Relaxed structures from a DFT study of O2 adsorbed on Ru(0001), with a quarter layer of O in hcp hollows (2×2)

They can include metastable forms and reference structures, such as a clean host or a free molecule. Learned potentials proposed many of the starting structures, and made any amorphous part.

A slab (O6Ru64), relaxed in r2SCAN+rVV10 with the first 32 atoms held:
70
Lattice="10.788 0 0 -5.394 9.3427 0 0 0 24" pbc="T T F"
Ru 0 1.557 5
Ru 2.697 1.557 5
Ru 5.394 1.557 5
Ru 8.091 1.557 5
Ru -1.349 3.893 5
Ru 1.349 3.893 5
Ru 4.045 3.893 5
Ru 6.743 3.893 5
Ru -2.697 6.229 5
Ru 0 6.229 5
Ru 2.697 6.229 5
Ru 5.394 6.229 5
Ru -4.045 8.564 5
Ru -1.349 8.564 5
Ru 1.349 8.564 5
Ru 4.045 8.564 5
Ru 1.349 0.779 7.126
Ru 4.045 0.779 7.126
Ru 6.743 0.779 7.126
Ru 9.44 0.779 7.126
Ru 0 3.114 7.126
Ru 2.697 3.114 7.126
Ru 5.394 3.114 7.126
Ru 8.091 3.114 7.126
Ru -1.349 5.45 7.126
Ru 1.349 5.45 7.126
Ru 4.045 5.45 7.126
Ru 6.743 5.45 7.126
Ru -2.697 7.786 7.126
Ru 0 7.786 7.126
Ru 2.697 7.786 7.126
Ru 5.394 7.786 7.126
Ru 0.008 1.546 9.224
Ru 2.696 1.539 9.235
Ru 5.4 1.554 9.238
Ru 4.061 3.903 9.235
Ru -2.69 6.225 9.217
Ru 2.711 6.227 9.224
Ru 8.096 1.53 9.26
Ru -1.327 3.91 9.264
Ru 1.348 3.893 9.298
Ru 6.723 3.91 9.271
Ru -0.004 6.202 9.264
Ru 5.39 6.208 9.267
Ru -4.03 8.578 9.268
Ru -1.373 8.573 9.271
Ru 1.374 8.574 9.259
Ru 4.016 8.581 9.256
Ru 8.071 3.114 11.262
Ru 6.698 5.437 11.34
Ru -2.708 7.83 11.34
Ru -0.009 7.803 11.262
Ru 5.381 7.793 11.261
Ru 1.382 0.734 11.395
Ru 4.012 0.712 11.413
Ru 6.825 0.731 11.35
Ru 9.358 0.737 11.352
Ru 2.701 3.112 11.428
Ru -0.017 3.207 11.359
Ru 5.435 3.176 11.412
Ru -1.266 5.402 11.363
Ru 1.26 5.419 11.359
Ru 4.101 5.443 11.394
Ru 2.692 7.877 11.352
O 5.502 1.495 12.545
O -0.09 1.592 12.513
O -2.683 6.22 12.507
O 2.622 6.289 12.513
O 2.679 1.524 12.66
O 4.066 3.925 12.659

A slab (O6Ru64), relaxed in rev-vdW-DF2 with the first 32 atoms held:
70
Lattice="10.8452 0 0 -5.4226 9.3922 0 0 0 24.1272" pbc="T T F"
Ru 0 1.565 5.027
Ru 2.711 1.565 5.027
Ru 5.423 1.565 5.027
Ru 8.134 1.565 5.027
Ru -1.356 3.914 5.027
Ru 1.356 3.914 5.027
Ru 4.066 3.914 5.027
Ru 6.779 3.914 5.027
Ru -2.711 6.262 5.027
Ru 0 6.262 5.027
Ru 2.711 6.262 5.027
Ru 5.423 6.262 5.027
Ru -4.066 8.609 5.027
Ru -1.356 8.609 5.027
Ru 1.356 8.609 5.027
Ru 4.066 8.609 5.027
Ru 1.356 0.783 7.164
Ru 4.066 0.783 7.164
Ru 6.779 0.783 7.164
Ru 9.49 0.783 7.164
Ru 0 3.131 7.164
Ru 2.711 3.131 7.164
Ru 5.423 3.131 7.164
Ru 8.134 3.131 7.164
Ru -1.356 5.479 7.164
Ru 1.356 5.479 7.164
Ru 4.066 5.479 7.164
Ru 6.779 5.479 7.164
Ru -2.711 7.827 7.164
Ru 0 7.827 7.164
Ru 2.711 7.827 7.164
Ru 5.423 7.827 7.164
Ru 2.706 1.549 9.313
Ru 8.128 1.544 9.318
Ru 0.01 1.567 9.271
Ru 5.422 1.559 9.268
Ru -1.33 3.923 9.317
Ru 1.335 3.928 9.312
Ru 4.093 3.925 9.318
Ru 6.755 3.917 9.316
Ru 0.006 6.236 9.314
Ru 5.422 6.246 9.314
Ru -2.701 6.261 9.272
Ru 2.715 6.257 9.264
Ru -4.042 8.621 9.297
Ru -1.376 8.611 9.312
Ru 1.384 8.621 9.315
Ru 4.052 8.612 9.313
Ru 2.706 3.133 11.331
Ru 8.134 3.133 11.331
Ru -0.001 7.825 11.329
Ru 6.859 0.731 11.418
Ru 4.034 0.765 11.389
Ru 9.397 0.752 11.407
Ru 0 3.224 11.416
Ru 5.416 3.218 11.418
Ru -1.268 5.43 11.416
Ru 1.281 5.437 11.416
Ru 4.144 5.427 11.417
Ru 6.703 5.415 11.408
Ru 5.429 7.83 11.378
Ru 2.703 7.911 11.415
Ru 1.442 0.747 11.469
Ru -2.704 7.912 11.473
O -0.061 1.605 12.549
O -2.701 6.181 12.549
O 5.442 1.57 12.565
O 2.716 6.258 12.554
O -3.626 8.856 13.104
O 5.947 8.133 13.248

A slab (O6Ru64), relaxed in vdW-DF2 with the first 32 atoms held:
70
Lattice="11.1785 0 0 -5.5893 9.6809 0 0 0 24.8688" pbc="T T F"
Ru 0 1.613 5.181
Ru 2.795 1.613 5.181
Ru 5.589 1.613 5.181
Ru 8.384 1.613 5.181
Ru -1.398 4.034 5.181
Ru 1.398 4.034 5.181
Ru 4.191 4.034 5.181
Ru 6.987 4.034 5.181
Ru -2.795 6.455 5.181
Ru 0 6.455 5.181
Ru 2.795 6.455 5.181
Ru 5.589 6.455 5.181
Ru -4.191 8.874 5.181
Ru -1.398 8.874 5.181
Ru 1.398 8.874 5.181
Ru 4.191 8.874 5.181
Ru 1.398 0.807 7.384
Ru 4.191 0.807 7.384
Ru 6.987 0.807 7.384
Ru 9.782 0.807 7.384
Ru 0 3.227 7.384
Ru 2.795 3.227 7.384
Ru 5.589 3.227 7.384
Ru 8.384 3.227 7.384
Ru -1.398 5.647 7.384
Ru 1.398 5.647 7.384
Ru 4.191 5.647 7.384
Ru 6.987 5.647 7.384
Ru -2.795 8.068 7.384
Ru 0 8.068 7.384
Ru 2.795 8.068 7.384
Ru 5.589 8.068 7.384
Ru -0.007 1.617 9.546
Ru 5.606 1.62 9.534
Ru -2.794 6.44 9.547
Ru 2.796 6.45 9.535
Ru 2.801 1.597 9.592
Ru 8.386 1.579 9.603
Ru -1.364 4.048 9.603
Ru 1.369 4.049 9.603
Ru 4.22 4.042 9.607
Ru 6.957 4.05 9.603
Ru 0.003 6.42 9.603
Ru 5.594 6.463 9.607
Ru -4.196 8.868 9.581
Ru -1.411 8.885 9.589
Ru 1.423 8.887 9.605
Ru 4.202 8.871 9.602
Ru 8.383 3.227 11.663
Ru 2.788 3.252 11.67
Ru 0.017 8.051 11.667
Ru 1.514 0.768 11.784
Ru 4.105 0.755 11.794
Ru 7.068 0.754 11.762
Ru 9.68 0.778 11.765
Ru 0.002 3.326 11.765
Ru 5.585 3.313 11.764
Ru -1.306 5.599 11.766
Ru 1.293 5.588 11.767
Ru 4.28 5.561 11.767
Ru 6.909 5.573 11.768
Ru -2.77 8.184 11.783
Ru 2.765 8.175 11.764
Ru 5.569 8.056 11.932
O 5.645 1.637 12.915
O -0.048 1.65 12.892
O -2.782 6.387 12.89
O 2.78 6.438 12.866
O 2.807 0.004 13.232
O 5.511 8.016 13.668

A slab (O6Ru64), relaxed in RPBE with the first 32 atoms held:
70
Lattice="10.939 0 0 -5.4695 9.4735 0 0 0 24.336" pbc="T T F"
Ru 0 1.579 5.07
Ru 2.735 1.579 5.07
Ru 5.47 1.579 5.07
Ru 8.204 1.579 5.07
Ru -1.368 3.947 5.07
Ru 1.368 3.947 5.07
Ru 4.102 3.947 5.07
Ru 6.837 3.947 5.07
Ru -2.735 6.316 5.07
Ru 0 6.316 5.07
Ru 2.735 6.316 5.07
Ru 5.469 6.316 5.07
Ru -4.102 8.684 5.07
Ru -1.368 8.684 5.07
Ru 1.368 8.684 5.07
Ru 4.102 8.684 5.07
Ru 1.368 0.79 7.226
Ru 4.102 0.79 7.226
Ru 6.837 0.79 7.226
Ru 9.572 0.79 7.226
Ru 0 3.158 7.226
Ru 2.735 3.158 7.226
Ru 5.469 3.158 7.226
Ru 8.204 3.158 7.226
Ru -1.368 5.526 7.226
Ru 1.368 5.526 7.226
Ru 4.102 5.526 7.226
Ru 6.837 5.526 7.226
Ru -2.735 7.895 7.226
Ru 0 7.895 7.226
Ru 2.735 7.895 7.226
Ru 5.47 7.895 7.226
Ru 0.011 1.581 9.347
Ru 5.469 1.573 9.344
Ru -2.724 6.316 9.347
Ru 2.739 6.311 9.339
Ru 2.729 1.559 9.396
Ru 8.198 1.556 9.4
Ru -1.338 3.958 9.399
Ru 1.344 3.963 9.394
Ru 4.13 3.96 9.4
Ru 6.811 3.951 9.398
Ru 0.006 6.288 9.396
Ru 5.469 6.299 9.398
Ru -4.074 8.697 9.382
Ru -1.391 8.687 9.395
Ru 1.398 8.696 9.397
Ru 4.086 8.687 9.397
Ru 2.729 3.16 11.422
Ru 8.204 3.16 11.421
Ru -0.002 7.893 11.42
Ru 6.919 0.737 11.515
Ru 4.069 0.772 11.484
Ru 9.477 0.759 11.505
Ru 5.463 3.248 11.515
Ru 0 3.254 11.511
Ru -1.278 5.476 11.511
Ru 1.291 5.484 11.511
Ru 4.179 5.473 11.515
Ru 6.762 5.46 11.506
Ru 5.479 7.899 11.474
Ru 2.726 7.981 11.513
Ru 1.453 0.753 11.572
Ru -2.729 7.981 11.576
O -0.067 1.629 12.655
O 5.488 1.584 12.672
O -2.718 6.225 12.655
O 2.736 6.311 12.662
O -3.678 8.921 13.233
O 5.998 8.202 13.37

A slab (O6Ru64), relaxed in rev-vdW-DF2 with the first 32 atoms held:
70
Lattice="10.8452 0 0 -5.4226 9.3922 0 0 0 24.1272" pbc="T T F"
Ru 0 1.565 5.027
Ru 2.711 1.565 5.027
Ru 5.423 1.565 5.027
Ru 8.134 1.565 5.027
Ru -1.356 3.914 5.027
Ru 1.356 3.914 5.027
Ru 4.066 3.914 5.027
Ru 6.779 3.914 5.027
Ru -2.711 6.262 5.027
Ru 0 6.262 5.027
Ru 2.711 6.262 5.027
Ru 5.423 6.262 5.027
Ru -4.066 8.609 5.027
Ru -1.356 8.609 5.027
Ru 1.356 8.609 5.027
Ru 4.066 8.609 5.027
Ru 1.356 0.783 7.164
Ru 4.066 0.783 7.164
Ru 6.779 0.783 7.164
Ru 9.49 0.783 7.164
Ru 0 3.131 7.164
Ru 2.711 3.131 7.164
Ru 5.423 3.131 7.164
Ru 8.134 3.131 7.164
Ru -1.356 5.479 7.164
Ru 1.356 5.479 7.164
Ru 4.066 5.479 7.164
Ru 6.779 5.479 7.164
Ru -2.711 7.827 7.164
Ru 0 7.827 7.164
Ru 2.711 7.827 7.164
Ru 5.423 7.827 7.164
Ru 8.138 1.541 9.306
Ru 0.007 1.556 9.275
Ru 2.711 1.55 9.284
Ru 5.426 1.563 9.29
Ru -1.337 3.929 9.312
Ru 1.356 3.914 9.345
Ru 4.08 3.922 9.284
Ru 6.76 3.929 9.317
Ru -0.004 6.237 9.312
Ru 5.418 6.243 9.315
Ru -2.706 6.259 9.266
Ru 2.723 6.261 9.274
Ru -4.054 8.623 9.315
Ru -1.378 8.618 9.317
Ru 1.379 8.618 9.306
Ru 4.04 8.625 9.303
Ru 8.113 3.13 11.324
Ru -0.009 7.846 11.324
Ru 5.409 7.835 11.323
Ru 6.859 0.736 11.408
Ru 9.408 0.742 11.411
Ru -0.02 3.222 11.418
Ru -1.277 5.433 11.422
Ru 1.267 5.45 11.418
Ru 6.735 5.468 11.4
Ru -2.723 7.869 11.4
Ru 2.706 7.918 11.411
Ru 1.387 0.739 11.453
Ru 4.033 0.715 11.473
Ru 2.713 3.13 11.489
Ru 5.465 3.193 11.472
Ru 4.121 5.474 11.453
O 5.531 1.503 12.611
O -0.093 1.601 12.579
O -2.698 6.254 12.576
O 2.634 6.324 12.579
O 2.692 1.53 12.724
O 4.088 3.948 12.724

A slab (O6Ru64), relaxed in vdW-DF2 with the first 32 atoms held:
70
Lattice="11.1785 0 0 -5.5893 9.6809 0 0 0 24.8688" pbc="T T F"
Ru 0 1.613 5.181
Ru 2.795 1.613 5.181
Ru 5.589 1.613 5.181
Ru 8.384 1.613 5.181
Ru -1.398 4.034 5.181
Ru 1.398 4.034 5.181
Ru 4.191 4.034 5.181
Ru 6.987 4.034 5.181
Ru -2.795 6.455 5.181
Ru 0 6.455 5.181
Ru 2.795 6.455 5.181
Ru 5.589 6.455 5.181
Ru -4.191 8.874 5.181
Ru -1.398 8.874 5.181
Ru 1.398 8.874 5.181
Ru 4.191 8.874 5.181
Ru 1.398 0.807 7.384
Ru 4.191 0.807 7.384
Ru 6.987 0.807 7.384
Ru 9.782 0.807 7.384
Ru 0 3.227 7.384
Ru 2.795 3.227 7.384
Ru 5.589 3.227 7.384
Ru 8.384 3.227 7.384
Ru -1.398 5.647 7.384
Ru 1.398 5.647 7.384
Ru 4.191 5.647 7.384
Ru 6.987 5.647 7.384
Ru -2.795 8.068 7.384
Ru 0 8.068 7.384
Ru 2.795 8.068 7.384
Ru 5.589 8.068 7.384
Ru -2.79 6.451 9.543
Ru 0.007 1.603 9.555
Ru 2.793 1.596 9.567
Ru 5.591 1.613 9.57
Ru 8.388 1.585 9.594
Ru 1.397 4.034 9.642
Ru 4.207 4.044 9.567
Ru -1.375 4.052 9.6
Ru 6.962 4.053 9.606
Ru -0.005 6.426 9.6
Ru 5.583 6.432 9.603
Ru 2.808 6.454 9.555
Ru -4.176 8.891 9.603
Ru -1.426 8.886 9.606
Ru 1.424 8.886 9.594
Ru 4.158 8.894 9.592
Ru 8.356 3.228 11.663
Ru -0.014 8.091 11.663
Ru 5.573 8.077 11.66
Ru 1.428 0.746 11.813
Ru 4.154 0.72 11.836
Ru 7.081 0.752 11.762
Ru 9.683 0.76 11.766
Ru -0.022 3.335 11.775
Ru 5.646 3.303 11.836
Ru -1.304 5.593 11.776
Ru 1.293 5.613 11.775
Ru 6.929 5.632 11.752
Ru 4.261 5.651 11.813
Ru -2.811 8.125 11.752
Ru 2.786 8.176 11.766
Ru 2.787 3.231 11.858
O -0.107 1.655 12.925
O -2.783 6.447 12.912
O 2.706 6.526 12.925
O 5.71 1.544 12.961
O 2.77 1.578 13.087
O 4.211 4.074 13.087

A slab (O6Ru64), relaxed in RPBE with the first 32 atoms held:
70
Lattice="10.939 0 0 -5.4695 9.4735 0 0 0 24.336" pbc="T T F"
Ru 0 1.579 5.07
Ru 2.735 1.579 5.07
Ru 5.47 1.579 5.07
Ru 8.204 1.579 5.07
Ru -1.368 3.947 5.07
Ru 1.368 3.947 5.07
Ru 4.102 3.947 5.07
Ru 6.837 3.947 5.07
Ru -2.735 6.316 5.07
Ru 0 6.316 5.07
Ru 2.735 6.316 5.07
Ru 5.469 6.316 5.07
Ru -4.102 8.684 5.07
Ru -1.368 8.684 5.07
Ru 1.368 8.684 5.07
Ru 4.102 8.684 5.07
Ru 1.368 0.79 7.226
Ru 4.102 0.79 7.226
Ru 6.837 0.79 7.226
Ru 9.572 0.79 7.226
Ru 0 3.158 7.226
Ru 2.735 3.158 7.226
Ru 5.469 3.158 7.226
Ru 8.204 3.158 7.226
Ru -1.368 5.526 7.226
Ru 1.368 5.526 7.226
Ru 4.102 5.526 7.226
Ru 6.837 5.526 7.226
Ru -2.735 7.895 7.226
Ru 0 7.895 7.226
Ru 2.735 7.895 7.226
Ru 5.47 7.895 7.226
Ru -2.729 6.313 9.343
Ru 0.007 1.569 9.351
Ru 2.734 1.562 9.364
Ru 5.474 1.577 9.366
Ru 8.209 1.552 9.388
Ru 1.368 3.947 9.431
Ru -1.346 3.965 9.394
Ru 4.117 3.957 9.363
Ru 6.816 3.965 9.399
Ru -0.004 6.289 9.394
Ru 2.747 6.315 9.351
Ru 5.464 6.295 9.397
Ru -4.087 8.7 9.398
Ru -1.393 8.694 9.399
Ru 1.393 8.694 9.388
Ru 4.073 8.701 9.385
Ru 8.182 3.158 11.415
Ru -0.011 7.914 11.415
Ru 5.455 7.903 11.414
Ru 6.919 0.742 11.504
Ru 9.488 0.748 11.507
Ru -0.021 3.252 11.517
Ru -1.287 5.48 11.519
Ru 1.276 5.498 11.517
Ru 6.796 5.517 11.496
Ru -2.747 7.935 11.496
Ru 2.729 7.988 11.507
Ru 1.4 0.748 11.553
Ru 4.066 0.721 11.572
Ru 2.742 3.154 11.591
Ru 5.511 3.223 11.572
Ru 4.154 5.518 11.553
O 5.588 1.511 12.72
O -0.104 1.616 12.687
O -2.721 6.308 12.687
O 2.65 6.387 12.687
O 2.714 1.538 12.835
O 4.128 3.986 12.835
